Relaxed structures from a DFT study of interstitial H in amorphous In-Zn oxide (In:Zn = 5:1)

They can include metastable forms and reference structures, such as a clean host or a free molecule. Learned potentials proposed many of the starting structures, and made any amorphous part.

A periodic cell (HIn60O102Zn12, charge -1), relaxed in r2SCAN:
175
Lattice="13.2377 0 0 0 13.2377 0 0 0 13.2377" pbc="T T T"
In 3.181 12.834 0.046
O 9.369 1.808 0.109
O 12.016 4.263 0.17
O 11.3 7.37 0.248
In 5.696 8.263 0.304
In 2.637 4.75 0.411
O 5.052 11.893 0.409
O 12.043 0.8 0.517
In 12.932 6.122 0.737
In 7.021 12.86 0.702
O 6.59 1.591 0.795
O 3.649 9.022 0.832
O 3.591 1.354 0.974
In 13.027 2.608 1.015
In 8.988 7.145 0.972
O 8.977 11.918 1.026
In 11.685 9.386 1.093
O 7.55 4.28 1.238
Zn 0.817 11.273 1.221
O 4.377 3.882 1.328
In 10.212 0.403 1.41
O 1.779 6.322 1.588
In 5.771 5.383 1.72
O 1.598 3.449 1.821
O 6.245 9.525 1.855
O 9.465 9.04 1.991
O 2.6 11.704 2.101
O 7.173 6.97 2.195
O 12.419 11.102 2.158
In 4.633 10.916 2.301
In 2.868 7.946 2.464
In 7.214 2.742 2.571
O 6.691 11.961 2.61
In 3.518 2.421 2.703
O 9.764 6.237 2.738
In 8.173 10.526 2.709
O 11.951 2.771 2.781
O 12.733 5.625 2.829
O 12.03 8.345 2.792
O 4.438 6.629 3.018
O 8.17 0.939 3.095
In 10.926 4.565 3.189
O 10.967 0.277 3.351
In 1.34 4.699 3.462
In 5.92 8.207 3.516
O 5.447 1.866 3.578
O 9.051 3.592 3.746
O 6.331 4.512 3.674
In 10.263 8.401 3.841
O 1.54 8.795 3.793
O 4.149 9.345 3.752
O 2.106 1.345 3.921
In 8.033 5.734 3.879
In 11.749 11.636 3.994
In 12.931 1.518 4.114
In 2.461 12.53 4.052
In 6.419 0.097 4.161
O 3.305 3.981 4.242
In 13.234 7.457 4.154
O 9.799 10.619 4.231
O 4.589 12.139 4.174
In 9.613 1.623 4.402
O 7.058 9.701 4.618
O 0.162 12.848 4.669
In 4.684 5.572 4.944
O 1.389 6.156 4.873
O 0.555 3.306 4.99
O 6.431 6.885 5.073
O 9.052 7.271 5.122
O 10.999 5.02 5.24
Zn 5.434 2.615 5.385
Zn 5.606 10.92 5.418
O 11.384 2.089 5.522
O 11.709 8.1 5.468
In 2.759 9.325 5.454
O 2.095 11.312 5.663
O 7.319 2.038 5.833
In 2.391 2.644 5.799
O 9.501 0.154 5.942
O 6.932 12.332 5.982
O 11.805 11.139 6.126
O 3.648 7.1 6.223
In 7.592 8.356 6.19
O 4.096 1.576 6.32
In 12.302 3.878 6.322
In 9.504 11.309 6.286
O 5.582 4.279 6.429
In 10.52 6.549 6.5
O 4.567 9.916 6.662
O 1.127 8.485 6.813
In 0.52 12.292 6.754
In 1.799 6.141 6.906
In 7.765 3.727 6.973
In 12.368 9.333 7.104
O 9.104 9.477 7.138
O 1.331 1.135 7.193
O 2.676 4.246 7.169
O 12.924 5.607 7.231
In 7.729 0.56 7.311
In 10.729 1.208 7.313
O 8.831 5.456 7.38
Zn 4.818 8.031 7.438
Zn 3.226 0.744 7.807
O 6.651 7.753 7.924
O 9.081 2.308 7.988
O 11.83 2.917 8.144
O 11.224 7.65 8.114
O 12.22 0.06 8.175
In 4.476 3.94 8.266
O 0.962 10.895 8.267
O 9.211 12.356 8.299
Zn 4.473 10.827 8.413
O 6.724 4.064 8.82
In 1.844 8.873 8.762
In 0.198 1.8 8.938
In 7.484 6.082 8.905
O 11.546 10.161 8.914
O 3.397 12.406 8.87
O 1.458 6.744 8.976
O 3.906 8.907 9.003
In 12.571 6.312 9.129
In 9.813 9.025 9.134
O 3.917 2.113 9.193
O 6.88 0.839 9.3
Zn 10.433 3.351 9.53
In 11.152 12.1 9.539
O 4.139 5.422 9.709
O 5.763 11.657 9.692
Zn 4.919 0.363 9.826
O 1.122 3.574 9.942
O 9.005 7.213 9.954
In 7.837 12.175 9.99
Zn 7.247 2.635 10.077
In 1.699 11.751 10.123
O 8.258 10.087 10.158
O 1.31 0.609 10.283
O 11.409 4.946 10.309
Zn 4.537 7.647 10.4
O 6.3 6.673 10.529
In 2.263 5.602 10.595
O 1.267 9.625 10.579
O 11.834 1.833 10.756
O 9.062 2.906 10.82
O 12.437 7.477 10.817
In 2.595 2.235 10.943
O 12.713 11.793 10.923
In 7.458 8.339 10.982
O 9.758 12.613 11.054
In 12.514 9.594 11.233
O 10.449 9.229 11.339
Zn 5.346 5.138 11.445
In 12.834 3.787 11.487
In 10.569 6.772 11.496
O 2.983 7.38 11.508
O 4.174 0.842 11.631
Zn 10.047 1.294 11.604
O 5.516 9.059 11.607
O 6.424 3.476 11.73
O 3.173 11.127 11.683
In 5.279 11.106 11.661
O 3.537 3.892 11.938
In 13.089 0.396 11.99
O 7.294 11.824 12.08
O 1.006 5.331 12.298
In 2.361 9.17 12.371
In 9.165 10.638 12.395
O 0.889 2.29 12.451
O 9.092 5.769 12.589
In 8.431 3.707 12.721
O 8.017 8.675 12.939
In 4.998 2.405 12.983
O 1.206 12.487 13.036
O 5.231 6.281 13.154
O 0.385 9.506 13.222
H 10.947 10.658 13.232

A periodic cell (HIn60O102Zn12, charge -1), relaxed in HSE06:
175
Lattice="13.2377 0 0 0 13.2377 0 0 0 13.2377" pbc="T T T"
In 3.169 12.849 0.036
O 9.444 1.879 0.143
O 12.106 4.26 0.119
In 4.976 8.054 0.164
O 11.339 7.323 0.268
In 2.767 4.795 0.434
O 5.007 11.867 0.379
O 12.124 0.806 0.539
In 7.03 12.774 0.691
O 6.615 1.495 0.83
In 12.977 6.076 0.758
O 3.25 9.006 0.874
O 3.642 1.295 1.041
In 13.101 2.623 1.008
In 9.026 7.19 1.022
O 9.074 11.984 1.032
O 7.502 4.199 1.245
In 11.651 9.312 1.17
Zn 0.777 11.299 1.191
In 10.278 0.484 1.41
O 4.438 3.803 1.364
O 5.898 9.284 1.55
O 1.779 6.282 1.614
In 5.799 5.337 1.737
O 1.653 3.462 1.818
O 7.215 6.902 2.15
O 9.438 9.054 2.135
O 12.35 11.109 2.078
O 2.539 11.69 2.069
In 4.535 10.801 2.206
O 6.711 11.788 2.529
In 7.234 2.697 2.597
In 2.789 7.873 2.589
In 3.566 2.431 2.734
O 12.004 2.823 2.748
O 9.777 6.198 2.741
O 12.732 5.607 2.837
O 12.001 8.359 2.889
In 8.364 10.665 2.856
O 4.438 6.601 2.956
O 8.103 0.87 3.172
In 10.923 4.549 3.248
In 5.937 8.202 3.345
O 10.915 0.331 3.382
In 1.325 4.649 3.481
O 5.481 1.877 3.639
O 9.069 3.541 3.737
O 6.363 4.504 3.69
O 4.109 9.279 3.741
In 8.047 5.736 3.854
O 1.48 8.733 3.887
In 11.806 11.698 3.919
In 6.31 0.013 4.02
O 2.313 1.365 4.016
In 10.263 8.453 3.972
O 4.55 12.045 4.013
In 2.449 12.556 3.986
In 12.768 1.562 4.161
In 13.178 7.381 4.207
O 3.303 4.02 4.259
O 9.898 10.654 4.342
In 9.481 1.582 4.524
O 7.041 9.684 4.479
O 0.231 12.95 4.529
In 4.73 5.549 4.936
O 1.29 6.065 4.929
O 0.541 3.248 5.029
O 6.42 6.919 4.955
O 9.064 7.229 5.16
O 11.058 5.082 5.276
Zn 5.586 10.88 5.339
In 2.742 9.379 5.446
Zn 5.567 2.581 5.454
O 11.725 8.116 5.539
O 11.279 2.152 5.563
O 2.111 11.364 5.629
In 2.43 2.643 5.795
O 7.494 2.085 5.926
O 12.081 11.152 5.913
O 6.655 12.466 5.923
O 9.548 0.068 6.03
In 7.518 8.332 6.107
O 3.659 6.969 6.223
In 12.331 3.921 6.365
O 4.165 1.733 6.487
O 5.651 4.283 6.454
In 9.841 11.244 6.518
In 10.545 6.587 6.577
O 4.561 9.893 6.627
In 0.539 12.313 6.703
O 1.232 8.436 6.823
In 1.795 6.117 6.936
In 7.837 3.754 7.103
In 12.501 9.402 7.079
O 8.906 9.471 7.069
O 1.331 1.076 7.196
O 2.64 4.22 7.211
In 7.68 0.45 7.274
O 12.892 5.658 7.317
In 10.711 1.246 7.379
Zn 4.791 7.989 7.378
O 8.924 5.474 7.513
Zn 3.227 0.741 7.84
O 6.609 7.635 7.842
O 9.176 2.411 8.124
O 11.269 7.794 8.148
O 12.151 0.055 8.232
O 11.908 2.929 8.152
In 4.477 3.897 8.223
O 11.061 10.521 8.178
O 0.789 10.78 8.198
O 9.016 12.375 8.328
Zn 4.471 10.821 8.394
In 1.875 8.849 8.765
O 3.272 12.309 8.774
In 0.203 1.763 8.944
O 6.749 4.122 8.886
In 7.52 6.144 8.969
O 3.924 8.888 8.974
In 9.711 9.108 9.033
O 1.439 6.756 9.063
O 3.936 2.102 9.236
In 12.552 6.44 9.192
O 6.873 0.857 9.282
Zn 10.442 3.414 9.502
In 11.102 12.012 9.633
O 4.172 5.416 9.691
O 5.672 11.719 9.743
Zn 4.952 0.421 9.866
O 1.168 3.558 9.949
O 9.063 7.282 10.021
In 7.776 12.144 9.998
Zn 7.312 2.628 10.071
O 8.084 10.021 10.083
In 1.655 11.745 10.07
O 1.352 0.617 10.266
O 11.464 4.985 10.334
Zn 4.633 7.632 10.313
O 1.177 9.601 10.527
In 2.337 5.622 10.627
O 6.363 6.67 10.645
O 11.892 1.876 10.795
O 12.187 7.633 10.849
O 10.607 10.111 10.781
O 9.094 2.99 10.863
O 12.8 11.84 10.857
In 2.614 2.241 10.952
O 9.706 12.742 11.063
In 7.532 8.337 11.172
Zn 5.346 5.021 11.383
In 12.505 9.665 11.388
In 12.921 3.783 11.466
O 3.113 7.467 11.541
Zn 10.074 1.38 11.599
In 10.528 6.591 11.55
O 3.154 11.062 11.619
O 4.163 0.836 11.664
O 5.576 9.018 11.68
In 5.263 11.049 11.678
O 6.433 3.401 11.758
In 13.129 0.429 11.973
O 3.561 3.86 11.951
O 7.302 11.766 12.093
O 1.091 5.375 12.291
In 2.239 9.217 12.301
In 9.269 10.799 12.352
O 0.949 2.277 12.458
O 9.041 5.747 12.672
In 8.419 3.686 12.752
O 8.707 8.742 12.777
In 5.026 2.345 13.032
O 1.223 12.456 12.974
H 11.005 10.442 13.143
O 4.917 6.046 13.19
O 0.321 9.512 13.223

A periodic cell (HIn60O102Zn12, charge -1), relaxed in r2SCAN:
175
Lattice="13.2377 0 0 0 13.2377 0 0 0 13.2377" pbc="T T T"
O 12.167 4.241 0.093
O 4.59 6.109 0.077
O 11.59 7.339 0.158
O 9.48 0.919 0.278
In 5.341 8.11 0.292
In 2.842 4.888 0.411
O 5.033 11.973 0.406
O 12.373 0.791 0.493
O 6.872 1.878 0.623
O 0.886 9.409 0.596
In 13.1 6.053 0.691
In 7.632 13.16 0.848
O 3.635 9.152 0.866
In 12.082 9.322 0.946
O 3.631 1.345 0.979
In 13.197 2.633 0.991
In 8.637 6.559 1.029
Zn 0.918 11.35 1.231
O 9.24 11.528 1.159
O 7.563 4.479 1.291
O 4.52 3.79 1.406
In 10.863 12.97 1.371
O 1.781 6.351 1.644
O 1.694 3.569 1.785
In 5.666 5.459 1.836
O 6.214 9.414 1.822
O 12.294 11.353 1.916
O 2.613 11.819 2.086
In 4.688 10.952 2.205
In 2.708 8.108 2.436
O 6.809 11.972 2.462
In 7.173 2.846 2.613
O 7.109 6.891 2.559
In 8.101 10.334 2.643
In 3.516 2.442 2.702
O 12.052 2.801 2.732
O 12.669 5.731 2.792
O 9.746 6.288 2.778
O 11.811 8.798 2.881
O 8.078 0.971 3.054
In 10.93 4.553 3.139
O 4.294 6.7 3.069
O 11.088 0.198 3.385
In 1.342 4.798 3.446
O 5.447 1.86 3.552
O 9.06 3.554 3.627
In 5.796 8.241 3.587
O 4.041 9.427 3.725
O 6.291 4.479 3.799
In 9.975 8.433 3.762
O 1.389 8.884 3.829
O 2.109 1.382 3.898
In 13.059 7.532 4.027
In 11.819 11.472 4.01
In 2.493 12.559 4.047
In 6.427 0.069 4.067
In 12.979 1.48 4.076
In 7.981 5.684 4.068
O 4.64 12.151 4.1
In 9.692 1.563 4.205
O 3.275 4.053 4.234
O 9.784 10.695 4.273
O 0.255 12.777 4.562
O 6.98 9.748 4.684
O 0.556 3.343 4.944
O 1.204 6.242 4.871
In 4.538 5.641 5.03
O 10.884 4.921 5.21
O 6.209 6.961 5.221
O 8.905 7.23 5.188
Zn 5.462 2.723 5.335
O 11.408 2.107 5.417
O 11.518 8.029 5.357
Zn 5.514 10.943 5.399
In 2.701 9.322 5.473
O 2.233 11.357 5.702
In 2.384 2.703 5.772
O 9.431 0.259 5.896
O 7.28 2.142 5.916
O 6.965 12.342 5.96
O 12.067 11.059 6.091
In 9.001 11.398 6.121
In 7.458 8.355 6.238
O 4.11 1.663 6.255
In 12.309 3.897 6.271
O 3.484 7.22 6.256
In 10.448 6.476 6.436
O 5.527 4.363 6.472
O 4.58 9.922 6.68
In 0.579 12.236 6.715
In 1.647 6.23 6.898
O 1.006 8.526 6.868
In 12.208 9.234 6.993
O 1.39 1.116 7.105
In 7.754 3.783 7.063
O 2.612 4.359 7.109
O 8.934 9.561 7.134
In 10.717 1.299 7.196
O 12.776 5.676 7.209
In 7.707 0.655 7.332
Zn 4.769 8.042 7.447
O 8.779 5.525 7.459
Zn 3.299 0.76 7.727
O 12.219 0.11 8.004
O 11.064 7.676 8.01
O 6.593 7.8 8.025
O 9.116 2.348 8.096
O 11.858 2.926 8.1
In 4.412 3.978 8.234
O 9.089 12.334 8.225
O 1.086 10.971 8.349
Zn 4.544 10.831 8.444
In 0.268 1.811 8.805
In 1.802 8.966 8.789
O 3.561 12.476 8.843
O 6.721 4.097 8.878
In 7.419 6.133 9.001
O 1.299 6.839 9.027
In 9.623 8.924 9.015
O 3.865 8.976 8.997
O 11.369 10.14 8.959
O 3.945 2.143 9.127
In 12.438 6.404 9.105
O 6.867 0.839 9.312
In 11.107 12.194 9.322
Zn 10.472 3.176 9.645
O 4.098 5.434 9.675
O 5.892 11.549 9.744
Zn 4.954 0.374 9.818
O 1.144 3.548 9.835
In 7.874 12.162 9.996
Zn 7.242 2.631 10.075
O 9.026 7.179 10.134
In 1.833 11.827 10.138
O 1.39 0.668 10.178
O 11.483 4.913 10.302
Zn 4.695 7.921 10.404
O 8.563 9.987 10.526
In 2.315 5.819 10.579
O 6.23 6.717 10.584
O 11.943 7.754 10.625
O 1.175 9.639 10.667
O 12.729 11.969 10.657
O 11.797 1.874 10.769
In 2.657 2.303 10.86
In 12.392 9.82 10.854
O 9.81 12.598 10.928
O 9.03 2.725 11.003
In 12.976 3.76 11.421
Zn 5.24 5.182 11.437
In 7.635 8.151 11.448
O 3.098 7.586 11.454
O 3.329 11.082 11.528
O 4.199 0.861 11.597
In 10.658 6.438 11.617
Zn 10.107 1.189 11.723
O 6.347 3.529 11.671
O 5.754 9.145 11.729
In 5.447 11.184 11.778
In 13.201 0.423 11.867
O 3.594 3.845 11.96
O 1.121 5.394 12.224
O 7.423 12.035 12.177
O 1.007 2.28 12.384
In 2.387 9.319 12.369
In 9.288 10.919 12.37
O 11.249 10.223 12.509
O 9.335 5.355 12.685
In 8.17 3.563 12.76
O 1.296 12.302 12.772
H 10.05 8.634 12.899
In 4.998 2.39 12.982
O 7.047 7.055 13.102
O 9.099 8.664 13.09
In 3.207 12.867 13.226

A periodic cell (HIn60O102Zn12, charge -1), relaxed in HSE06:
175
Lattice="13.2377 0 0 0 13.2377 0 0 0 13.2377" pbc="T T T"
In 3.213 12.905 0.015
O 12.248 4.167 0.118
O 4.615 6.082 0.11
O 9.582 0.806 0.249
In 5.312 8.087 0.267
In 2.89 4.831 0.429
O 4.948 11.881 0.392
O 0.868 9.525 0.546
O 12.493 0.683 0.568
O 6.951 1.883 0.604
In 13.187 5.94 0.732
O 3.585 9.076 0.881
In 12.118 9.257 0.932
In 7.701 13.175 0.867
O 3.741 1.313 1.037
In 0.012 2.569 1.017
In 8.605 6.469 1.023
O 9.247 11.493 1.08
Zn 0.885 11.401 1.213
O 7.51 4.473 1.264
O 4.547 3.77 1.442
In 10.922 12.9 1.394
O 1.829 6.279 1.69
O 1.728 3.533 1.813
O 6.112 9.393 1.82
In 5.65 5.442 1.891
O 12.28 11.282 2.004
O 2.573 11.857 2.093
In 4.614 10.912 2.195
O 6.826 11.928 2.391
O 7.05 6.916 2.528
In 2.722 8.04 2.475
In 8.041 10.224 2.475
In 7.236 2.847 2.625
In 3.557 2.436 2.733
O 12.128 2.796 2.748
O 12.677 5.648 2.799
O 9.669 6.165 2.774
O 11.729 8.546 2.753
O 8.077 0.92 3.025
O 4.296 6.675 3.13
In 10.918 4.507 3.152
O 11.097 0.203 3.381
In 1.35 4.763 3.473
O 5.493 1.855 3.56
O 9.145 3.41 3.552
In 5.771 8.253 3.611
In 9.931 8.624 3.733
O 3.994 9.404 3.734
O 6.387 4.464 3.821
O 1.356 8.803 3.818
O 2.156 1.406 3.932
In 6.425 0.018 3.989
In 13.008 7.468 3.995
In 2.492 12.592 4.042
In 12.986 1.528 4.131
In 7.939 5.81 4.068
In 11.848 11.566 4.108
O 4.633 12.134 4.054
In 9.69 1.501 4.207
O 3.289 4.06 4.26
O 9.922 10.733 4.448
O 0.271 12.854 4.597
O 6.907 9.735 4.746
O 1.13 6.199 4.897
O 0.561 3.343 5.012
In 4.523 5.655 5.078
O 8.902 7.36 5.126
O 10.884 4.946 5.218
O 6.226 6.944 5.209
Zn 5.467 2.715 5.341
O 11.517 8.08 5.314
O 11.397 2.136 5.439
Zn 5.473 10.95 5.409
In 2.638 9.332 5.454
O 2.212 11.367 5.659
In 2.396 2.73 5.799
O 9.437 0.264 5.915
O 7.281 2.177 5.918
O 6.952 12.372 5.924
O 12.223 11.076 6.133
O 3.438 7.214 6.239
In 8.934 11.39 6.154
O 4.101 1.699 6.291
In 12.291 3.932 6.298
In 7.436 8.365 6.267
In 10.392 6.536 6.355
O 5.486 4.368 6.488
O 4.486 9.959 6.681
In 0.641 12.266 6.758
In 1.61 6.245 6.913
O 1.008 8.56 6.899
In 12.203 9.232 6.949
O 1.381 1.121 7.146
In 7.73 3.81 7.053
O 2.598 4.39 7.127
In 10.686 1.359 7.209
O 8.863 9.574 7.216
In 7.701 0.683 7.297
O 8.671 5.599 7.323
O 12.79 5.667 7.266
Zn 4.683 8.09 7.428
Zn 3.284 0.802 7.765
O 11.053 7.684 7.924
O 12.174 0.162 8.021
O 6.486 7.798 7.989
O 9.07 2.368 8.08
O 11.832 2.958 8.13
In 4.378 3.989 8.244
O 9.042 12.337 8.199
O 1.153 11.039 8.407
Zn 4.503 10.842 8.46
In 0.239 1.81 8.831
In 1.763 9.011 8.817
O 6.718 4.129 8.866
O 11.382 10.168 8.918
O 3.589 12.517 8.864
In 7.347 6.17 8.954
O 3.817 8.98 9.004
In 12.367 6.449 9.117
O 1.233 6.886 9.072
In 9.684 8.901 9.053
O 3.939 2.169 9.156
O 6.853 0.844 9.273
In 11.091 12.194 9.274
Zn 10.534 3.256 9.718
O 4.043 5.388 9.721
O 5.894 11.518 9.745
Zn 4.958 0.408 9.832
O 1.128 3.485 9.851
In 7.833 12.177 9.944
Zn 7.283 2.643 10.028
O 8.918 7.18 10.006
O 1.371 0.651 10.186
In 1.887 11.851 10.189
O 11.522 4.987 10.386
Zn 4.712 7.98 10.413
O 11.69 7.877 10.492
In 2.306 5.928 10.598
O 6.197 6.717 10.59
O 8.623 10.011 10.583
O 1.11 9.624 10.692
O 12.6 11.979 10.727
O 11.826 1.907 10.817
O 9.77 12.681 10.83
In 2.657 2.304 10.879
In 12.346 9.848 10.871
O 9.05 2.747 10.989
In 13.02 3.767 11.448
Zn 5.233 5.15 11.421
In 7.655 8.148 11.422
O 3.125 7.628 11.487
O 3.355 11.004 11.46
O 4.2 0.851 11.619
O 6.365 3.504 11.646
Zn 10.121 1.231 11.704
In 10.644 6.55 11.731
O 5.787 9.156 11.738
In 5.454 11.182 11.774
In 13.21 0.425 11.873
O 3.65 3.763 12.02
O 7.4 12.115 12.148
O 1.217 5.337 12.237
In 9.339 11.145 12.268
O 1.037 2.245 12.405
In 2.371 9.344 12.376
O 11.137 10.12 12.535
In 8.156 3.592 12.729
O 9.407 5.273 12.725
H 10.118 8.803 12.71
O 1.357 12.298 12.699
O 9.412 8.128 12.769
In 5.048 2.371 13
O 7.08 7.149 13.117
O 11.966 7.331 13.232

A periodic cell (In60O102Zn12), relaxed in r2SCAN:
174
Lattice="13.2377 0 0 0 13.2377 0 0 0 13.2377" pbc="T T T"
O 4.539 6.131 0.06
O 12.198 4.197 0.206
O 11.752 7.343 0.218
O 9.49 0.724 0.273
In 5.339 8.13 0.287
In 2.865 4.859 0.441
O 5.042 11.973 0.383
O 12.361 0.745 0.519
O 6.915 1.885 0.596
In 13.158 5.998 0.744
O 0.943 9.377 0.66
In 7.597 13.132 0.769
O 3.673 9.194 0.86
In 12.094 9.292 0.924
O 3.664 1.345 0.977
In 8.689 6.681 0.998
In 13.198 2.567 1.052
O 9.218 11.306 1.235
O 7.601 4.5 1.301
Zn 0.976 11.327 1.253
In 10.876 12.808 1.32
O 4.558 3.804 1.416
O 1.815 6.322 1.718
O 1.696 3.544 1.821
In 5.731 5.504 1.763
O 6.282 9.483 1.83
O 12.354 11.305 1.922
O 2.636 11.839 2.136
In 4.685 11.005 2.216
In 2.707 8.138 2.401
O 6.742 12.125 2.455
In 7.172 2.866 2.597
O 7.206 6.978 2.575
In 3.513 2.435 2.698
O 11.997 2.728 2.78
O 12.692 5.718 2.845
O 9.809 6.402 2.784
In 7.972 10.511 2.765
O 11.837 8.843 2.924
O 4.335 6.714 3.021
O 8.095 1.031 3.091
In 10.952 4.566 3.149
O 11.056 0.066 3.353
O 5.436 1.899 3.548
In 1.373 4.786 3.481
O 9.082 3.616 3.631
In 5.784 8.244 3.561
O 4.042 9.443 3.7
O 6.306 4.539 3.761
O 1.415 8.88 3.843
O 2.06 1.356 3.889
In 10.142 8.306 3.921
In 8.017 5.695 4.047
In 11.835 11.385 3.963
In 6.45 0.156 4.144
In 13.001 1.446 4.115
In 9.77 1.551 4.142
In 13.122 7.515 4.053
O 9.683 10.433 4.114
O 4.673 12.17 4.148
In 2.538 12.561 4.109
O 3.289 4.03 4.259
O 6.991 9.726 4.6
O 0.201 12.724 4.65
O 1.219 6.209 4.923
O 0.549 3.332 4.964
In 4.576 5.635 4.988
O 10.923 4.944 5.214
O 6.213 6.987 5.215
O 8.929 7.226 5.224
O 11.411 2.098 5.429
Zn 5.376 2.679 5.36
O 11.616 7.973 5.436
Zn 5.577 10.976 5.436
In 2.736 9.317 5.481
O 2.2 11.34 5.736
O 9.478 0.216 5.848
In 2.362 2.703 5.808
O 7.172 2.029 5.917
O 7.051 12.274 5.921
O 11.695 11.033 6.064
O 4.034 1.555 6.2
In 7.454 8.382 6.221
In 9.293 11.366 6.153
In 12.312 3.891 6.298
O 3.481 7.21 6.252
O 5.5 4.326 6.453
In 10.465 6.425 6.517
O 4.628 9.911 6.665
In 0.553 12.291 6.747
In 1.639 6.22 6.947
O 1.002 8.54 6.884
In 7.7 3.698 7.033
In 12.224 9.267 7.057
O 8.967 9.537 7.093
O 1.35 1.146 7.151
In 10.673 1.317 7.205
O 2.594 4.341 7.153
In 7.708 0.557 7.331
O 12.751 5.651 7.284
O 8.743 5.45 7.393
Zn 4.774 8.021 7.437
Zn 3.265 0.761 7.759
O 12.198 0.126 7.987
O 9.016 2.274 8.045
O 11.066 7.679 8.039
O 6.602 7.796 8.002
O 11.787 2.944 8.142
O 9.114 12.301 8.216
In 4.412 3.992 8.258
O 0.98 10.963 8.324
Zn 4.563 10.812 8.45
In 1.79 8.961 8.813
O 3.545 12.447 8.838
In 0.216 1.837 8.867
O 6.696 4.071 8.861
O 11.356 10.171 8.947
In 7.416 6.105 8.951
In 9.616 8.923 9.01
O 3.858 8.968 8.976
O 3.944 2.138 9.117
O 1.266 6.849 9.058
In 12.404 6.414 9.188
O 6.882 0.796 9.336
In 11.094 12.227 9.33
O 4.065 5.46 9.675
O 5.904 11.543 9.749
Zn 4.971 0.351 9.82
Zn 10.549 3.266 9.776
O 1.123 3.57 9.889
O 8.991 7.153 10.049
In 7.914 12.104 10.042
Zn 7.275 2.602 10.05
In 1.82 11.835 10.113
O 1.399 0.682 10.186
O 11.488 4.997 10.441
Zn 4.675 7.883 10.386
O 8.551 9.963 10.496
In 2.288 5.813 10.6
O 6.221 6.677 10.553
O 11.919 7.874 10.628
O 12.755 12.022 10.626
O 1.164 9.693 10.666
O 11.816 1.891 10.799
In 2.659 2.308 10.868
In 12.374 9.911 10.875
O 9.808 12.595 10.915
O 9.059 2.736 11.017
Zn 5.217 5.175 11.431
O 3.058 7.614 11.424
In 7.617 8.056 11.446
In 12.972 3.785 11.508
O 3.336 11.089 11.51
O 4.215 0.872 11.588
O 6.366 3.547 11.647
Zn 10.077 1.145 11.725
In 10.583 6.756 11.742
O 5.755 9.1 11.705
In 5.454 11.139 11.771
In 13.216 0.421 11.899
O 3.614 3.835 11.966
O 7.469 11.877 12.222
O 1.155 5.373 12.28
O 1.014 2.267 12.427
In 2.384 9.344 12.364
In 9.263 10.591 12.46
O 11.338 10.425 12.585
In 8.178 3.697 12.711
O 9.404 5.41 12.717
O 9.24 8.403 12.834
O 1.314 12.286 12.796
In 5.032 2.397 12.981
O 6.97 6.964 13.145
In 3.227 12.886 13.192
